Relaxed point defects in Zr4GaC3 (P63/mmc)

Each is one defect in a periodic cell, named by the atoms that it adds and removes. Nearby atoms may have rearranged, and its site needn't be the most stable one. Unless it was free, the lattice is the bulk crystal's, which may come from another functional.

Sr in place of one Zr atom (C42Ga14SrZr55), relaxed in r2SCAN:
112
Lattice="-8.3695 -2.8993 0 6.6956 -5.7986 0 0 0 24.8342" pbc="T T T"
C 0 0 0.008
Zr -1.679 -6.785 1.316
Zr 1.675 -6.767 1.257
Zr -6.71 -3.852 1.316
Zr -3.348 -3.866 1.266
Zr -0.002 -3.866 1.257
Zr 3.349 -3.864 1.257
Zr -1.654 -0.961 1.316
C 0.076 -7.693 2.748
C -1.693 -4.86 2.719
C -5.037 -4.802 2.719
C 1.674 -4.832 2.702
C 4.95 -4.786 2.748
C -0.005 -2.018 2.748
C -3.314 -1.935 2.719
Zr -3.39 -5.785 3.894
Zr 0.022 -5.798 3.87
Zr 3.336 -5.78 3.87
Zr -4.989 -2.87 3.894
Zr -1.664 -2.942 3.894
Zr 1.663 -2.919 3.87
Sr 0 0 4.651
Ga 1.599 -6.624 6.204
Ga -1.667 -5.903 6.226
Ga -5.953 -4.302 6.226
Ga 3.263 -4.001 6.204
Ga -3.348 -3.866 6.214
Ga 0.16 -3.872 6.204
Ga -2.423 -1.391 6.226
Zr -3.378 -5.782 8.487
Zr 0.002 -5.785 8.521
Zr 3.335 -5.803 8.521
Zr -4.993 -2.882 8.487
Zr -1.673 -2.933 8.487
Zr 1.684 -2.908 8.521
Zr 0 0 8.486
C -0.02 -7.747 9.635
C 5.045 -4.841 9.635
C -0.004 -1.908 9.635
C -5.024 -4.822 9.693
C -1.682 -4.839 9.693
C 1.674 -4.832 9.695
C -3.338 -1.936 9.693
Zr -1.68 -6.763 11.122
Zr 1.679 -6.766 11.133
Zr -6.691 -3.862 11.122
Zr -3.348 -3.866 11.122
Zr -0.004 -3.87 11.133
Zr 3.346 -3.86 11.133
Zr -1.673 -0.972 11.122
C -3.346 -5.802 12.442
C 0 -5.801 12.437
C 3.35 -5.798 12.437
C -5.025 -2.899 12.442
C -1.672 -2.896 12.442
C 1.672 -2.898 12.437
C 0 0 12.438
Zr -0.001 -7.729 13.742
Zr -5.02 -4.831 13.747
Zr -1.676 -4.831 13.747
Zr 1.674 -4.832 13.745
Zr 5.021 -4.834 13.742
Zr -3.348 -1.935 13.747
Zr 0.002 -1.933 13.742
C -1.672 -6.765 15.21
C 1.675 -6.766 15.212
C -6.696 -3.867 15.21
C -3.348 -3.866 15.209
C -0.001 -3.866 15.212
C 3.348 -3.865 15.212
C -1.675 -0.965 15.21
Zr -3.348 -5.799 16.375
Zr -0.001 -5.799 16.373
Zr 3.348 -5.799 16.373
Zr -5.022 -2.899 16.375
Zr -1.674 -2.899 16.375
Zr 1.674 -2.899 16.373
Zr 0 0 16.367
Ga -0.01 -7.741 18.619
Ga -5.028 -4.834 18.619
Ga -1.669 -4.836 18.619
Ga 1.674 -4.832 18.618
Ga 5.035 -4.836 18.619
Ga -3.346 -1.927 18.619
Ga -0.003 -1.919 18.619
Zr -3.349 -5.799 20.86
Zr -0.002 -5.799 20.859
Zr 3.349 -5.8 20.859
Zr -5.022 -2.898 20.86
Zr -1.673 -2.9 20.86
Zr 1.674 -2.897 20.859
Zr 0 0 20.869
C -1.674 -6.766 22.035
C 1.673 -6.764 22.03
C -6.696 -3.866 22.035
C -3.348 -3.866 22.028
C 0.001 -3.866 22.03
C 3.348 -3.866 22.03
C -1.673 -0.966 22.035
Zr -0.001 -7.733 23.494
Zr -5.026 -4.828 23.489
Zr -1.675 -4.838 23.489
Zr 1.674 -4.832 23.478
Zr 5.024 -4.833 23.494
Zr -3.342 -1.931 23.489
Zr 0 -1.931 23.494
C -3.345 -5.8 24.799
C -0.002 -5.807 24.8
C 3.356 -5.796 24.8
C -5.024 -2.901 24.799
C -1.674 -2.897 24.799
C 1.668 -2.894 24.8

Sr in place of one Ga atom (C42Ga13SrZr56), relaxed in r2SCAN:
112
Lattice="-8.3695 -2.8993 0 6.6956 -5.7986 0 0 0 24.8342" pbc="T T T"
Zr -1.672 -6.764 1.261
Zr 1.689 -6.768 1.276
Zr -6.689 -3.862 1.259
Zr -3.348 -3.851 1.276
Zr -0.002 -3.862 1.259
Zr 3.35 -3.869 1.259
Zr -1.682 -0.974 1.276
C 0.007 -7.73 2.722
C -5.029 -4.814 2.723
C -1.674 -4.827 2.722
C 1.696 -4.831 2.724
C 5.022 -4.835 2.721
C -0.007 -1.948 2.723
C -3.345 -1.932 2.777
Zr -3.405 -5.765 3.827
Zr 0.06 -5.762 3.827
Zr 0.004 -0.066 3.826
Zr 3.391 -5.785 3.937
Zr -5.05 -2.869 3.937
Zr -1.68 -2.939 3.937
Zr 1.676 -2.898 3.885
Sr -1.674 -6.764 6.209
Ga 1.7 -6.584 6.209
Ga -6.755 -3.948 6.209
Ga -3.515 -3.928 6.209
Ga 0.109 -3.876 6.209
Ga 3.308 -3.764 6.209
Ga -1.52 -1.084 6.209
Zr 3.39 -5.785 8.481
Zr -5.05 -2.87 8.482
Zr -1.681 -2.939 8.482
Zr 1.676 -2.898 8.533
Zr -3.406 -5.765 8.592
Zr 0.06 -5.762 8.592
Zr 0.004 -0.066 8.592
C -3.346 -1.932 9.642
C 0.006 -7.73 9.697
C -5.029 -4.814 9.695
C -1.674 -4.827 9.696
C 1.695 -4.831 9.695
C 5.021 -4.835 9.697
C -0.007 -1.949 9.696
Zr 1.689 -6.768 11.143
Zr -3.349 -3.851 11.143
Zr -1.682 -0.975 11.143
Zr -1.672 -6.764 11.158
Zr -6.69 -3.862 11.16
Zr -0.002 -3.862 11.159
Zr 3.35 -3.869 11.159
C -3.346 -5.795 12.46
C 0.004 -5.798 12.46
C 3.35 -5.799 12.457
C -5.019 -2.897 12.457
C -1.673 -2.898 12.457
C 1.676 -2.898 12.458
C 0 0 12.46
Zr 0.003 -7.729 13.761
Zr -5.018 -4.83 13.763
Zr -1.674 -4.83 13.761
Zr 1.676 -4.833 13.763
Zr 5.024 -4.833 13.762
Zr -3.346 -1.932 13.761
Zr 0 -1.931 13.763
C -1.672 -6.764 15.224
C 1.676 -6.765 15.225
C -6.694 -3.865 15.226
C -3.345 -3.864 15.225
C 0.002 -3.865 15.226
C 3.35 -3.865 15.227
C -1.673 -0.965 15.225
Zr -3.346 -5.797 16.383
Zr 0.002 -5.798 16.383
Zr 3.35 -5.798 16.385
Zr -8.368 -2.898 16.383
Zr -5.019 -2.898 16.385
Zr -1.672 -2.898 16.385
Zr 1.676 -2.898 16.384
Ga -0.006 -7.728 18.626
Ga -5.02 -4.833 18.626
Ga -1.67 -4.839 18.626
Ga 1.674 -4.83 18.626
Ga 5.03 -4.825 18.626
Ga -3.346 -1.932 18.626
Ga 0.004 -1.931 18.626
Zr -1.672 -8.696 20.869
Zr -3.345 -5.797 20.87
Zr 0.002 -5.798 20.87
Zr 3.35 -5.798 20.868
Zr -5.019 -2.898 20.868
Zr -1.672 -2.898 20.868
Zr 1.676 -2.898 20.869
C -1.672 -6.764 22.029
C 1.677 -6.765 22.028
C -6.693 -3.865 22.026
C -3.345 -3.864 22.028
C 0.002 -3.864 22.026
C 3.35 -3.864 22.026
C -1.672 -0.965 22.028
Zr 0.004 -7.729 23.491
Zr -5.018 -4.83 23.49
Zr -1.674 -4.83 23.491
Zr 1.677 -4.833 23.49
Zr 5.025 -4.833 23.491
Zr -3.345 -1.931 23.492
Zr 0.001 -1.931 23.49
C -3.346 -5.795 24.793
C 0.004 -5.798 24.793
C 3.35 -5.799 24.796
C -5.018 -2.897 24.796
C -1.673 -2.898 24.796
C 1.676 -2.898 24.796
C 0.001 0 24.793

Sr in place of one C atom (C41Ga14SrZr56), relaxed in r2SCAN:
112
Lattice="-8.3695 -2.8993 0 6.6956 -5.7986 0 0 0 24.8342" pbc="T T T"
C -3.399 -5.822 0.027
C -0.053 -5.822 0.032
C 3.298 -5.82 0.03
C -5.072 -2.923 0.031
C -1.726 -2.918 0.028
C 1.621 -2.92 0.027
C -0.053 -0.025 0.026
Zr -1.726 -6.786 1.328
Zr 1.626 -6.786 1.331
Zr -6.744 -3.887 1.326
Zr -3.398 -3.889 1.326
Zr -0.048 -3.888 1.331
Zr 3.296 -3.885 1.329
Zr -1.722 -0.991 1.326
C -0.047 -7.753 2.788
C -5.069 -4.854 2.788
C -1.722 -4.853 2.786
C 1.627 -4.852 2.786
C 4.975 -4.854 2.787
C -3.395 -1.954 2.791
C -0.047 -1.954 2.789
Zr -3.394 -5.82 3.947
Zr -0.047 -5.82 3.946
Zr 3.301 -5.819 3.948
Zr -5.068 -2.921 3.949
Zr 1.628 -2.92 3.949
Zr -0.046 -0.02 3.946
Zr -1.72 -2.922 3.951
Ga -1.704 -6.782 6.177
Ga 1.62 -6.779 6.175
Ga -6.739 -3.881 6.171
Ga -3.385 -3.896 6.175
Ga -0.036 -3.901 6.172
Ga 3.314 -3.886 6.171
Ga -1.71 -0.976 6.173
Zr -3.377 -5.82 8.405
Zr -0.03 -5.817 8.408
Zr 3.32 -5.815 8.394
Zr -5.052 -2.916 8.392
Zr -1.703 -2.919 8.393
Zr 1.647 -2.92 8.386
Zr -0.028 -0.017 8.404
C -0.029 -7.751 9.56
C -1.702 -4.851 9.563
C 1.645 -4.853 9.57
C -5.051 -4.849 9.562
C 4.993 -4.85 9.562
C -3.377 -1.952 9.565
C -0.03 -1.951 9.566
Zr -1.703 -6.778 11.03
Zr 1.664 -6.774 11.001
Zr -6.721 -3.897 11.002
Zr -3.384 -3.88 10.998
Zr -0.012 -3.879 11
Zr 3.312 -3.883 11.016
Zr -1.697 -0.988 11.004
C -3.371 -5.827 12.339
C 3.337 -5.808 12.332
C -5.053 -2.923 12.32
C -1.701 -2.923 12.325
C 1.649 -2.915 12.323
C -0.027 -0.009 12.336
C -0.037 -5.822 12.357
Zr 0.061 -7.802 13.572
Zr -5.046 -4.868 13.635
Zr 1.622 -4.856 13.649
Zr 4.948 -4.872 13.626
Zr -1.703 -4.751 13.58
Zr -3.362 -1.946 13.623
Zr -0.015 -1.934 13.634
C 1.717 -6.832 15.022
C -0.052 -3.802 15.042
C -6.729 -3.862 15.106
C -3.349 -3.923 15.094
C 3.293 -3.897 15.08
C -1.709 -0.984 15.123
Zr -5.039 -2.888 16.235
Sr -0.37 -6.029 16.307
Zr -3.556 -5.789 16.34
Zr 3.273 -5.834 16.264
Zr 1.613 -2.956 16.289
Zr -1.699 -2.946 16.279
Zr -0.06 -0.194 16.347
Ga -2.574 -7.355 18.579
Zr 1.023 -5.27 18.593
Ga -4.789 -4.426 18.624
Ga 3.29 -4.004 18.606
Ga -6.68 -2.417 18.642
Ga -0.062 -2.117 18.604
Ga -3.423 -1.874 18.598
Ga -1.957 -4.69 18.667
Zr -3.423 -5.824 20.941
Zr 3.252 -5.817 20.912
Zr -1.715 -2.927 20.915
Zr 1.625 -2.946 20.884
Zr -0.035 -0.047 20.933
Zr -0.091 -5.836 20.987
Zr -5.063 -2.876 20.96
C -1.755 -6.809 22.118
C 1.627 -6.776 22.143
C -6.737 -3.895 22.096
C -3.397 -3.88 22.112
C -0.055 -3.878 22.119
C 3.29 -3.886 22.113
C -1.729 -0.987 22.063
Zr -5.078 -4.853 23.544
Zr 4.963 -4.861 23.55
Zr -3.397 -1.953 23.549
Zr -0.045 -1.965 23.542
Zr -0.051 -7.752 23.563
Zr -1.728 -4.849 23.551
Zr 1.62 -4.847 23.554

V in place of one Zr atom (C42Ga14VZr55), relaxed in r2SCAN:
112
Lattice="-8.3695 -2.8993 0 6.6956 -5.7986 0 0 0 24.8342" pbc="T T T"
C -3.348 -5.8 0.032
C 0.001 -5.795 0.033
C 3.344 -5.8 0.033
C -5.023 -2.899 0.032
C -1.673 -2.899 0.032
C 1.677 -2.902 0.033
C 0 0 0.009
Zr -1.674 -6.766 1.33
Zr 1.668 -6.768 1.35
Zr -6.697 -3.865 1.33
Zr 0 -3.859 1.35
Zr 3.353 -3.869 1.35
Zr -1.673 -0.966 1.33
Zr -3.348 -3.866 1.357
C -0.088 -7.781 2.82
C 5.109 -4.884 2.82
C -5.011 -4.841 2.825
C -1.671 -4.818 2.825
C 1.674 -4.832 2.824
C -3.361 -1.938 2.825
C 0.001 -1.832 2.82
V 0 0 3.727
Zr -3.32 -5.826 3.99
Zr -0.019 -5.811 3.978
Zr 3.369 -5.809 3.978
Zr -5.059 -2.91 3.99
Zr -1.664 -2.862 3.99
Zr 1.672 -2.876 3.978
Ga -1.636 -7.046 6.126
Ga -6.958 -3.758 6.126
Ga -1.449 -0.793 6.126
Ga 1.658 -6.742 6.203
Ga -3.348 -3.866 6.197
Ga 0.028 -3.864 6.203
Ga 3.335 -3.891 6.203
Zr -3.339 -5.811 8.426
Zr -0.003 -5.805 8.434
Zr 3.355 -5.798 8.434
Zr -5.037 -2.9 8.426
Zr -1.668 -2.886 8.426
Zr 1.67 -2.893 8.434
Zr 0 0 8.525
C 0.01 -7.725 9.631
C -5.016 -4.836 9.59
C -1.674 -4.825 9.59
C 1.674 -4.832 9.598
C 5.011 -4.826 9.631
C -3.354 -1.936 9.59
C 0 -1.945 9.631
Zr -1.673 -6.757 11.093
Zr 1.674 -6.765 11.077
Zr -6.689 -3.87 11.093
Zr -3.348 -3.866 11.071
Zr 0 -3.866 11.077
Zr 3.348 -3.866 11.077
Zr -1.681 -0.97 11.093
C -3.349 -5.797 12.395
C 0.001 -5.798 12.398
C 3.347 -5.798 12.398
C -5.02 -2.9 12.395
C -1.675 -2.901 12.395
C 1.674 -2.9 12.398
C 0 0 12.401
Zr 0.001 -7.732 13.714
Zr -5.02 -4.833 13.712
Zr -1.674 -4.83 13.712
Zr 1.674 -4.832 13.711
Zr 5.022 -4.831 13.714
Zr -3.349 -1.934 13.712
Zr -0.001 -1.934 13.714
C -1.674 -6.765 15.186
C 1.674 -6.765 15.184
C -6.696 -3.866 15.186
C -3.348 -3.866 15.184
C 0 -3.866 15.184
C 3.348 -3.866 15.184
C -1.674 -0.966 15.186
Zr -3.348 -5.798 16.352
Zr 0 -5.798 16.352
Zr 3.347 -5.798 16.352
Zr -5.021 -2.9 16.352
Zr -1.674 -2.899 16.352
Zr 1.674 -2.9 16.352
Zr 0 0 16.354
Ga 0.007 -7.728 18.63
Ga -5.023 -4.834 18.63
Ga -1.672 -4.832 18.63
Ga 1.674 -4.832 18.63
Ga 5.016 -4.828 18.63
Ga -3.349 -1.931 18.63
Ga -0.001 -1.94 18.63
Zr -3.348 -5.798 20.909
Zr 0 -5.797 20.91
Zr 3.346 -5.799 20.91
Zr -5.021 -2.9 20.909
Zr -1.675 -2.9 20.909
Zr 1.675 -2.9 20.91
Zr 0 0 20.906
C -1.673 -6.765 22.073
C 1.673 -6.765 22.076
C -6.696 -3.866 22.073
C -3.348 -3.866 22.08
C 0 -3.865 22.076
C 3.349 -3.866 22.076
C -1.674 -0.966 22.073
Zr 0 -7.728 23.546
Zr -5.017 -4.833 23.55
Zr -1.675 -4.828 23.55
Zr 5.019 -4.834 23.546
Zr -3.351 -1.936 23.55
Zr 0.003 -1.934 23.546
Zr 1.674 -4.832 23.554

V in place of one Ga atom (C42Ga13VZr56, net moment 3.7 μB), relaxed in r2SCAN:
112
Lattice="-8.3695 -2.8993 0 6.6956 -5.7986 0 0 0 24.8342" pbc="T T T"
Zr -1.672 -6.764 1.272
Zr 1.683 -6.767 1.305
Zr -6.688 -3.871 1.304
Zr -3.346 -3.857 1.305
Zr 0.005 -3.857 1.305
Zr 3.342 -3.866 1.305
Zr -1.677 -0.969 1.305
C 0.019 -7.737 2.736
C -1.674 -4.813 2.737
C 5.01 -4.841 2.736
C -5.033 -4.83 2.782
C 1.684 -4.819 2.782
C -3.345 -1.932 2.812
C 0.009 -1.944 2.782
Zr -1.671 -8.688 3.88
Zr -3.338 -5.802 3.881
Zr -0.005 -5.801 3.88
Zr 3.354 -5.79 3.969
Zr -5.028 -2.899 3.969
Zr -1.667 -2.905 3.969
Zr 1.676 -2.898 3.987
V -1.673 -6.765 6.209
Ga 1.439 -6.701 6.209
Ga -3.279 -4.096 6.209
Ga -0.106 -4.113 6.209
Ga 3.62 -3.839 6.209
Ga -6.854 -3.648 6.209
Ga -1.504 -0.79 6.209
Zr 3.354 -5.79 8.449
Zr -5.028 -2.898 8.45
Zr -1.667 -2.905 8.449
Zr 1.676 -2.898 8.431
Zr -1.671 -8.688 8.538
Zr -3.338 -5.802 8.538
Zr -0.005 -5.801 8.539
C -5.033 -4.83 9.636
C 1.684 -4.819 9.637
C -3.346 -1.932 9.607
C 0.008 -1.944 9.637
C 0.019 -7.737 9.682
C -1.674 -4.813 9.682
C 5.01 -4.841 9.682
Zr -1.672 -6.764 11.147
Zr 1.683 -6.767 11.114
Zr -6.688 -3.871 11.114
Zr -3.346 -3.857 11.114
Zr 0.005 -3.857 11.114
Zr 3.342 -3.866 11.114
Zr -1.678 -0.969 11.114
C -3.348 -5.795 12.431
C 0.005 -5.796 12.431
C 3.349 -5.799 12.426
C -5.017 -2.898 12.426
C -1.673 -2.896 12.426
C 1.676 -2.898 12.43
C 0.001 -0.002 12.431
Zr 0.003 -7.731 13.743
Zr -5.019 -4.831 13.74
Zr -1.672 -4.829 13.743
Zr 1.676 -4.831 13.74
Zr 5.023 -4.832 13.743
Zr -3.346 -1.932 13.739
Zr 0.002 -1.932 13.74
C -1.672 -6.764 15.208
C 1.676 -6.764 15.205
C -6.693 -3.864 15.206
C -3.345 -3.864 15.205
C 0.002 -3.864 15.206
C 3.35 -3.865 15.206
C -1.672 -0.965 15.205
Zr -3.346 -5.798 16.372
Zr 0.002 -5.797 16.372
Zr 3.35 -5.798 16.371
Zr -8.367 -2.898 16.372
Zr -5.019 -2.898 16.371
Zr -1.672 -2.897 16.371
Zr 1.676 -2.898 16.371
Ga 0.011 -7.731 18.626
Ga -5.022 -4.829 18.626
Ga -1.675 -4.823 18.626
Ga 1.679 -4.829 18.626
Ga 5.019 -4.838 18.626
Ga -3.346 -1.932 18.626
Ga 0.002 -1.935 18.626
Zr -3.346 -5.798 20.881
Zr 0.002 -5.797 20.881
Zr 3.35 -5.798 20.882
Zr -8.367 -2.898 20.881
Zr -5.019 -2.898 20.882
Zr -1.672 -2.897 20.882
Zr 1.676 -2.898 20.882
C -1.672 -6.764 22.045
C 1.676 -6.764 22.048
C -6.693 -3.864 22.047
C -3.345 -3.864 22.048
C 0.002 -3.864 22.047
C 3.35 -3.865 22.047
C -1.672 -0.965 22.048
Zr 0.004 -7.731 23.51
Zr -5.019 -4.831 23.513
Zr -1.671 -4.829 23.51
Zr 1.676 -4.831 23.513
Zr 5.023 -4.832 23.51
Zr -3.346 -1.932 23.514
Zr 0.002 -1.932 23.513
C -3.348 -5.795 24.822
C 0.006 -5.796 24.822
C 3.349 -5.799 24.827
C -5.017 -2.898 24.827
C -1.673 -2.896 24.827
C 1.676 -2.898 24.823
C 0.001 -0.002 24.822

V in place of one C atom (C41Ga14VZr56, net moment 2.4 μB), relaxed in r2SCAN:
112
Lattice="-8.3695 -2.8993 0 6.6956 -5.7986 0 0 0 24.8342" pbc="T T T"
C -5.009 -2.914 -0.002
Zr -1.661 -6.781 1.3
Zr 1.687 -6.784 1.304
Zr -6.684 -3.882 1.298
Zr -3.334 -3.883 1.304
Zr 0.01 -3.88 1.299
Zr 3.361 -3.881 1.302
Zr -1.661 -0.981 1.3
C 0.014 -7.747 2.766
C -5.008 -4.848 2.767
C -1.66 -4.847 2.767
C 1.689 -4.847 2.768
C 5.034 -4.848 2.766
C -3.335 -1.948 2.771
C 0.013 -1.949 2.767
Zr -3.334 -5.815 3.928
Zr 0.012 -5.814 3.926
Zr 3.362 -5.813 3.93
Zr -5.009 -2.916 3.93
Zr -1.66 -2.914 3.93
Zr 1.687 -2.914 3.927
Zr 0.014 -0.014 3.926
Ga -1.652 -6.781 6.18
Ga 1.681 -6.776 6.177
Ga -6.685 -3.882 6.175
Ga -3.331 -3.889 6.178
Ga 0.023 -3.881 6.174
Ga 3.364 -3.873 6.175
Ga -1.643 -0.975 6.178
Zr -3.327 -5.812 8.43
Zr 0.02 -5.81 8.431
Zr 3.371 -5.81 8.418
Zr -8.347 -2.911 8.433
Zr -5.003 -2.911 8.419
Zr -1.654 -2.913 8.418
Zr 1.695 -2.911 8.415
C 0.021 -7.745 9.586
C -4.999 -4.843 9.593
C -1.65 -4.843 9.587
C 1.696 -4.846 9.593
C 5.041 -4.843 9.586
C -3.326 -1.945 9.592
C 0.02 -1.944 9.595
Zr 1.71 -6.77 11.037
Zr -6.674 -3.889 11.045
Zr -3.338 -3.872 11.039
Zr 0.028 -3.87 11.043
Zr 3.361 -3.871 11.041
Zr -1.652 -0.992 11.042
Zr -1.651 -6.776 11.063
C -3.32 -5.819 12.374
C 0.012 -5.814 12.371
C 3.382 -5.802 12.366
C -8.345 -2.9 12.377
C -5.008 -2.906 12.361
C -1.649 -2.922 12.367
C 1.694 -2.908 12.361
Zr 0.091 -7.786 13.637
Zr 4.989 -4.873 13.639
Zr -1.657 -4.772 13.64
Zr -4.988 -4.853 13.678
Zr 1.681 -4.842 13.659
Zr -3.319 -1.949 13.674
Zr 0.021 -1.919 13.691
C 1.693 -6.796 15.111
C -3.306 -3.892 15.105
C -0.001 -3.88 15.132
C 3.367 -3.884 15.126
C -6.676 -3.848 15.145
C -1.636 -0.951 15.165
Zr 0.069 -5.813 16.294
Zr 3.352 -5.787 16.267
Zr -4.96 -2.93 16.298
Zr -1.657 -2.926 16.324
Zr 1.672 -2.915 16.277
Zr -3.395 -5.776 16.394
Zr -8.341 -2.919 16.406
V -1.511 -6.067 18.505
Ga 0.302 -7.85 18.609
Ga 4.913 -4.982 18.618
Ga -5.383 -4.847 18.6
Ga 1.421 -4.825 18.588
Ga -2.965 -4.028 18.618
Ga 0.084 -1.946 18.598
Ga -3.424 -1.587 18.596
Zr -1.653 -8.686 20.852
Zr -3.352 -5.815 20.875
Zr 0.036 -5.839 20.919
Zr 3.34 -5.79 20.926
Zr -4.962 -2.943 20.896
Zr -1.661 -2.913 20.873
Zr 1.664 -2.922 20.91
C -1.659 -0.977 22.037
C -1.671 -6.79 22.065
C 1.688 -6.794 22.076
C -6.684 -3.875 22.054
C -3.322 -3.885 22.088
C 0 -3.883 22.056
C 3.348 -3.876 22.068
Zr 0.012 -7.756 23.515
Zr -1.667 -4.851 23.511
Zr -5.009 -4.848 23.519
Zr 1.68 -4.846 23.533
Zr 5.038 -4.845 23.514
Zr -3.327 -1.954 23.524
Zr 0.008 -1.941 23.507
C -3.337 -5.817 24.831
C 0.012 -5.816 24.831
C 3.361 -5.816 24.831
C -1.66 -2.914 24.831
C 1.684 -2.915 24.83
C 0.012 -0.018 24.829
